Relaxed structures from a DFT study of the aqueous cleavage of the Si-Si bond of SiH2(OH)-SiH2OH (a cluster model of silicon) by water; 3 further explicit waters

They can include metastable forms and fragments. Learned potentials proposed many of the starting structures.

The reactants' complex (14 H, 6 O and 2 Si atoms, singlet), relaxed in B3LYP-D4 in a continuum of water:
22
pbc="F F F"
O -1.38 1.091 0.794
Si -0.776 0.132 2.015
Si 0.339 -1.754 1.138
O 1.325 -1.327 -0.135
O -0.04 -0.909 -2.489
O -2.38 -0.141 -1.333
O 0.529 2.707 -0.378
O 2.606 0.985 0.027
H -1.808 0.629 0.014
H 0.154 0.999 2.784
H -1.863 -0.304 2.937
H -0.622 -2.744 0.589
H 1.121 -2.425 2.215
H 1.853 -0.478 -0.048
H 0.506 -1.114 -1.693
H -0.059 -1.729 -3.004
H -1.571 -0.479 -1.799
H -2.887 -0.933 -1.098
H 0.329 2.79 -1.323
H -0.215 2.176 -0.005
H 1.888 1.655 -0.12
H 2.951 1.172 0.913

The products' complex (14 H, 6 O and 2 Si atoms, singlet), relaxed in B3LYP-D4 in a continuum of water:
22
pbc="F F F"
O -1.295 0.705 1.179
Si -0.094 0.796 2.314
Si 0.874 2.153 -1.657
O -0.454 1.209 -1.338
O 1.387 0.544 1.66
O -2.309 -1.726 0.302
O 1.831 -1.549 0.051
O -0.386 -1.443 -1.578
H -1.062 1.011 0.263
H -0.456 -0.221 3.329
H -0.032 2.145 2.921
H 0.778 2.743 -3.016
H 0.88 3.238 -0.65
H -0.42 0.238 -1.565
H 1.549 -0.262 1.094
H 2.119 1.353 -1.565
H -2.138 -2.426 0.951
H -2.018 -0.893 0.74
H 1.071 -1.597 -0.577
H 1.835 -2.403 0.51
H -0.529 -1.934 -2.401
H -1.133 -1.682 -0.967

An intermediate (14 H, 6 O and 2 Si atoms, singlet), relaxed in B3LYP-D4 in a continuum of water:
22
pbc="F F F"
O 2.352 -0.105 0.183
Si 1.093 -0.368 -1.143
Si 0.251 1.836 -0.835
O -0.803 1.848 0.502
O 1.084 -0.782 2.412
O -1.334 -0.354 1.726
O -2.098 -1.651 -0.338
O -0.365 -0.838 -2.176
H 2.852 0.725 0.153
H 0.783 -1.619 -0.398
H 2.08 -0.433 -2.261
H -0.526 2.368 -1.996
H 1.312 2.85 -0.549
H -1.236 2.678 0.756
H 1.325 -1.703 2.597
H 1.633 -0.513 1.61
H -1.206 0.57 1.321
H -0.38 -0.632 2.028
H -3.006 -1.398 -0.563
H -1.648 -0.942 0.932
H -0.638 -0.203 -2.856
H -1.524 -1.332 -1.103

An intermediate (14 H, 6 O and 2 Si atoms, singlet), relaxed in B3LYP-D4 in a continuum of water:
22
pbc="F F F"
O -1.862 0.074 1.043
Si -2.532 -0.015 -0.466
Si 0.71 -1.905 1.232
O 1.744 -0.891 0.033
O 0.662 -0.802 -2.393
O -0.392 2.316 1.735
O 1.997 1.568 0.721
O -1.573 0.628 -1.638
H -1.144 -0.617 1.243
H -2.824 -1.435 -0.778
H -3.75 0.817 -0.432
H 1.833 -2.048 2.242
H 0.964 -3.207 0.496
H 1.861 0.09 0.313
H 2.657 1.687 1.422
H 1.217 -0.363 -3.06
H 0.458 -1.676 -2.765
H -0.772 3.087 1.287
H 1.135 1.885 1.108
H 1.38 -0.876 -0.901
H -0.985 1.563 1.497
H -0.784 0.12 -1.94
